Relaxed structures from a DFT study of these cases:
- bulk polar (Pca21) Hf0.5Zr0.5O2; ordered alloy, stress-free
- bulk bcc Mo; stress-free
- a shorted capacitor of polar (Pca21) Hf0.5Zr0.5O2 (001) between Mo(110) electrodes; 8 cation planes thick, ordered alloy, bcc Mo strained to fit the film, abrupt single-domain model

They can include metastable forms, forms that only their symmetry keeps from distorting, and reference structures, such as a clean host or a free molecule. Many lattices were held, and may come from another functional. Learned potentials proposed many of the starting structures, and made any amorphous part.

A periodic stack of film and electrode (24 Hf, 55 Mo, 90 O and 24 Zr atoms), relaxed in r2SCAN+rVV10 with its third lattice vector free:
193
Lattice="5.2453 0 0 0.0046 15.1053 0 -1.7187 -2.9836 31.3764" pbc="T T T"
Hf 5.181 5.026 0.013
O 0.884 1.582 0.592
O 3.479 6.023 0.632
O 3.471 11.061 0.653
O 0.843 11.628 0.746
O 3.573 1.015 0.805
O 0.913 6.591 0.834
O 1.495 3.966 1.049
O 4.082 8.613 1.123
O 1.44 9.082 1.139
O 4.128 3.638 1.182
O 4.083 13.643 1.156
O 1.442 14.121 1.159
Zr 2.853 -0.082 2.449
Hf 0.23 2.564 2.362
Zr 2.799 5.029 2.391
Hf 0.219 7.708 2.439
Zr 2.834 10.069 2.389
Hf 0.23 12.707 2.417
O 1.967 1.618 3.159
O 4.557 6.043 3.19
O 1.937 6.661 3.247
O 4.594 11.063 3.213
O 1.973 11.719 3.207
O 4.599 0.989 3.259
O 1.199 3.969 3.629
O 3.838 3.678 3.683
O 3.88 8.698 3.686
O 1.251 9.047 3.701
O 3.913 13.703 3.719
O 1.263 14.066 3.717
Zr 2.522 2.628 4.927
Hf -0.119 4.987 4.917
Hf -0.101 -0.057 4.982
Zr 2.522 7.678 4.967
Hf -0.111 10.028 4.954
Zr 2.522 12.702 4.979
O 3.394 0.952 5.719
O 0.778 1.606 5.745
O 3.408 5.995 5.72
O 0.764 6.642 5.74
O 3.4 11.021 5.726
O 0.77 11.684 5.75
O 4.113 3.628 6.224
O 1.469 3.992 6.203
O 4.109 8.666 6.237
O 1.462 9.029 6.241
O 4.106 13.696 6.256
O 1.466 14.06 6.255
Zr 2.84 -0.031 7.501
Hf 0.225 2.648 7.477
Zr 2.842 4.992 7.476
Hf 0.22 7.669 7.485
Zr 2.842 10.026 7.497
Hf 0.226 12.714 7.503
O 1.962 6.674 8.242
O 4.596 0.986 8.27
O 1.958 1.647 8.258
O 4.582 6.018 8.284
O 4.592 11.054 8.282
O 1.966 11.713 8.257
O 3.892 3.635 8.772
O 1.25 4.005 8.77
O 3.895 8.672 8.769
O 1.254 9.029 8.773
O 3.901 13.714 8.781
O 1.258 14.073 8.785
Hf -0.107 -0.043 10.028
Zr 2.51 2.639 10.032
Hf -0.119 4.977 10.025
Zr 2.521 7.656 10.023
Hf -0.1 10.013 10.022
Zr 2.529 12.706 10.03
O 3.389 0.952 10.778
O 0.766 1.61 10.832
O 3.396 5.979 10.804
O 0.761 6.634 10.806
O 3.412 11.026 10.793
O 0.784 11.668 10.827
O 1.469 -1.05 11.308
O 4.098 3.623 11.325
O 1.451 3.988 11.326
O 4.114 8.658 11.292
O 1.469 9.012 11.302
O 4.117 13.705 11.313
Zr 2.836 -0.025 12.564
Hf 0.222 2.653 12.585
Zr 2.837 4.983 12.579
Hf 0.222 7.664 12.56
Zr 2.853 10.018 12.55
Hf 0.239 12.723 12.557
O 1.954 6.675 13.314
O -0.668 0.985 13.366
O 1.946 1.646 13.361
O -0.695 6.036 13.429
O -0.672 11.085 13.391
O 1.945 11.683 13.374
O 1.285 -1.013 13.836
O 3.939 8.662 13.8
O 1.292 9.05 13.826
O 3.924 13.688 13.837
O 3.904 3.607 13.875
O 1.256 4.037 13.889
Hf -0.175 -0.092 15.103
Zr 2.491 7.679 15.104
Hf -0.104 10.009 15.089
Zr 2.493 12.714 15.126
Zr 2.402 2.684 15.171
Hf -0.235 4.938 15.176
O 3.722 1.264 16.042
O 1.087 6.331 15.968
O 1.068 1.288 16.054
O 1.175 11.336 16.11
O 3.823 11.371 16.105
O 3.739 6.334 16.152
O 3.866 8.863 16.238
O 1.166 -1.264 16.304
O 1.211 8.826 16.326
O 3.823 -1.227 16.353
O 1.048 3.764 16.41
O 3.7 3.83 16.394
Hf -0.278 2.389 17.414
Hf -0.13 7.557 17.398
Hf -0.111 12.553 17.393
Zr 2.408 0.099 17.49
Zr 2.3 5.208 17.502
Zr 2.597 10.093 17.48
Mo 2.242 7.552 19.717
Mo 3.737 -0.683 19.847
Mo 0.829 0.717 19.794
Mo 3.195 2.072 19.788
Mo -0.006 6.112 19.804
Mo -0.76 9.019 19.798
Mo 1.318 13.073 19.832
Mo 0.403 3.412 19.946
Mo 1.586 10.394 19.907
Mo 4.057 11.736 19.879
Mo 2.863 4.76 20.005
Mo -0.163 -1.325 22.014
Mo 2.238 0.033 22.008
Mo -0.622 1.375 22.043
Mo 1.785 2.735 22.05
Mo -1.065 4.126 22.047
Mo 1.306 5.533 22.041
Mo 3.68 6.911 21.979
Mo 0.802 8.245 21.962
Mo 3.168 9.617 21.996
Mo 0.303 11.02 22.011
Mo 2.688 12.399 22.012
Mo 1.27 -2.026 24.203
Mo 3.655 -0.675 24.204
Mo 0.814 0.694 24.2
Mo 3.215 2.067 24.208
Mo 0.349 3.451 24.224
Mo 2.72 4.833 24.207
Mo -0.145 6.207 24.175
Mo 2.243 7.572 24.178
Mo -0.615 8.94 24.16
Mo 1.758 10.317 24.162
Mo -1.108 11.701 24.18
Mo 0.797 8.24 26.334
Mo 3.213 9.63 26.335
Mo 0.335 10.991 26.339
Mo -0.157 -1.338 26.402
Mo 2.235 -0.02 26.43
Mo -0.647 1.358 26.372
Mo 1.738 2.74 26.395
Mo -1.092 4.182 26.421
Mo 1.284 5.527 26.405
Mo 3.662 6.885 26.413
Mo 2.697 12.385 26.385
Mo 0.438 3.408 28.421
Mo 1.742 10.206 28.385
Mo -0.996 11.713 28.387
Mo 3.246 2.079 28.48
Mo 2.202 7.657 28.476
Mo 1.328 -2.156 28.645
Mo 0.738 0.58 28.584
Mo 2.684 4.719 28.642
Mo -0.144 6.365 28.603
Mo -0.702 8.916 28.596
Mo 3.5 -0.824 28.677
O -0.329 2.051 29.847
O 2.46 0.757 29.976
O 1.714 6.231 29.985
O -0.963 10.482 30.117
O -1.04 5.362 30.193
O 1.632 11.37 30.155
Hf 3.393 12.032 31.236
Zr 0.936 -0.438 31.308
Zr 0.78 4.69 31.253
Hf 3.412 7.042 31.28
Zr 0.758 9.738 31.251

A periodic stack of film and electrode (24 Hf, 55 Mo, 90 O and 24 Zr atoms), relaxed in r2SCAN+rVV10 with its third lattice vector free:
193
Lattice="5.2453 0 0 0.0046 15.1053 0 -0.5316 -3.6433 31.4042" pbc="T T T"
Hf 5.047 4.955 0.012
Hf 5.1 10.014 0.015
O 3.327 5.866 0.635
O 3.391 0.833 0.652
O 0.732 1.527 0.683
O 0.714 6.605 0.689
O 3.45 10.977 0.762
O 0.822 11.583 0.777
O 3.99 3.486 1.108
O 1.338 3.957 1.1
O 4.016 8.542 1.092
O 1.369 8.997 1.128
O 4.042 13.569 1.114
O 1.388 14.017 1.117
Zr 2.774 -0.118 2.446
Hf 0.135 2.563 2.434
Zr 2.744 4.911 2.446
Hf 0.136 7.615 2.452
Zr 2.767 9.975 2.466
Hf 0.155 12.634 2.467
O 1.904 1.591 3.127
O 4.518 5.915 3.144
O 1.892 6.623 3.137
O 4.531 0.881 3.167
O 4.536 10.963 3.218
O 1.903 11.653 3.204
O 3.824 3.545 3.676
O 1.177 3.936 3.676
O 3.826 8.585 3.683
O 1.18 8.974 3.699
O 3.833 13.618 3.692
O 1.191 14.013 3.695
Hf 5.051 -0.129 4.982
Zr 2.429 2.555 4.978
Hf 5.046 4.906 4.966
Zr 2.428 7.594 4.983
Hf 5.059 9.945 4.996
Zr 2.44 12.635 5.005
O 3.287 0.839 5.648
O 3.287 5.873 5.639
O 0.66 1.574 5.667
O 0.656 6.607 5.667
O 3.303 10.92 5.687
O 0.677 11.634 5.716
O 4.002 3.531 6.222
O 1.356 3.94 6.218
O 4.005 8.564 6.234
O 1.365 8.969 6.237
O 4.012 13.605 6.242
O 1.363 14.013 6.241
Zr 2.769 -0.113 7.523
Hf 0.145 2.576 7.502
Zr 2.765 4.911 7.506
Hf 0.146 7.606 7.507
Zr 2.766 9.95 7.522
Hf 0.152 12.649 7.521
O 4.548 0.862 8.186
O 1.916 1.616 8.155
O 4.538 5.898 8.184
O 1.915 6.643 8.16
O 4.535 10.948 8.228
O 1.908 11.666 8.21
O 3.842 3.536 8.758
O 1.197 3.952 8.759
O 3.841 8.576 8.771
O 1.196 8.98 8.77
O 3.847 13.61 8.776
O 1.203 14.017 8.777
Hf 5.049 -0.126 10.044
Zr 2.423 2.568 10.041
Hf 5.045 4.903 10.03
Zr 2.427 7.588 10.04
Hf 5.058 9.938 10.037
Zr 2.442 12.641 10.056
O 3.264 0.819 10.659
O 0.641 1.6 10.686
O 3.271 5.86 10.673
O 0.636 6.633 10.69
O 3.311 10.922 10.743
O 0.679 11.626 10.774
O 1.359 -1.095 11.298
O 3.988 3.529 11.293
O 1.342 3.957 11.292
O 4.003 8.574 11.306
O 1.357 8.977 11.304
O 4.008 13.597 11.314
Zr 2.771 -0.091 12.57
Hf 0.153 2.587 12.559
Zr 2.774 4.906 12.572
Hf 0.149 7.605 12.557
Zr 2.77 9.932 12.568
Hf 0.167 12.65 12.575
O 4.595 0.817 13.144
O 1.953 1.666 13.134
O 1.939 6.682 13.145
O 4.564 5.877 13.18
O 1.928 11.656 13.271
O 4.512 10.976 13.373
O 3.882 -1.5 13.848
O 1.228 -1.091 13.811
O 3.862 3.513 13.825
O 1.212 3.978 13.831
O 3.849 8.581 13.844
O 1.206 8.995 13.854
Hf -0.195 -0.095 15.048
Zr 2.389 2.608 15.099
Hf -0.233 4.91 15.084
Zr 2.392 7.532 15.078
Hf -0.209 9.893 15.115
Zr 2.516 12.622 15.079
O 3.231 0.807 15.526
O 0.604 1.65 15.568
O 3.187 5.781 15.571
O 0.582 6.662 15.671
O 0.825 11.551 15.806
O 3.521 11.063 16.058
O 1.372 -1.121 16.272
O 3.927 3.5 16.386
O 1.222 4.021 16.395
O 3.902 8.551 16.366
O 1.302 8.933 16.444
O 3.994 -1.45 16.462
Zr 2.736 0.033 17.525
Hf 0.262 12.661 17.465
Hf 0.13 2.596 17.575
Hf 0.072 7.638 17.629
Zr 2.731 9.841 17.65
Zr 2.764 4.759 17.663
O 2.048 1.917 17.833
O 4.632 0.762 17.927
O 4.147 6.106 18.043
O 1.496 6.309 18.4
O 1.793 11.503 18.365
O 1.201 -1.041 18.718
Mo 4.787 0.807 20.033
Mo 2.083 2.261 19.977
Mo 0.753 10.329 20.021
Mo 1.469 4.906 20.141
Mo 4.061 6.298 20.147
Mo 1.362 7.659 20.116
Mo 3.737 9.002 20.141
Mo 3.087 11.797 20.135
Mo 4.394 3.531 20.163
Mo 0.073 -1.975 20.326
Mo 2.494 -0.573 20.326
Mo 3.992 -1.267 22.336
Mo 1.114 0.144 22.305
Mo 3.507 1.5 22.279
Mo 0.663 2.835 22.257
Mo 3.02 4.228 22.277
Mo 0.192 5.61 22.278
Mo 2.587 6.969 22.277
Mo -0.243 8.341 22.283
Mo 2.124 9.729 22.266
Mo 4.525 11.059 22.286
Mo 1.637 12.415 22.323
Mo 0.189 -1.971 24.485
Mo 2.555 -0.576 24.506
Mo -0.308 0.807 24.489
Mo 2.086 2.175 24.46
Mo 4.472 3.54 24.46
Mo 1.61 4.904 24.466
Mo 4.004 6.279 24.478
Mo 1.151 7.659 24.464
Mo 3.535 9.026 24.471
Mo 0.674 10.384 24.475
Mo 3.059 11.76 24.489
Mo 1.151 0.104 26.635
Mo 0.184 5.581 26.637
Mo 2.565 6.969 26.631
Mo 1.618 -2.667 26.688
Mo 4.016 -1.298 26.665
Mo 3.518 1.506 26.662
Mo 0.658 2.865 26.693
Mo 3.054 4.196 26.664
Mo -0.295 8.347 26.65
Mo 2.099 9.708 26.673
Mo 4.472 11.078 26.685
Mo 3.903 6.317 28.731
Mo 0.159 -1.968 28.792
Mo 2.638 -0.597 28.762
Mo -0.225 0.776 28.756
Mo 2.171 2.108 28.819
Mo 1.537 4.951 28.789
Mo 1.054 7.678 28.77
Mo 3.518 9.042 28.835
Mo 0.633 10.388 28.827
Mo 2.99 -3.339 28.851
Mo 4.507 3.54 28.858
Zr 1.916 -1.165 31.396
Zr 1.904 3.922 31.394
Zr 1.945 8.936 31.376
Hf 4.583 11.324 31.373
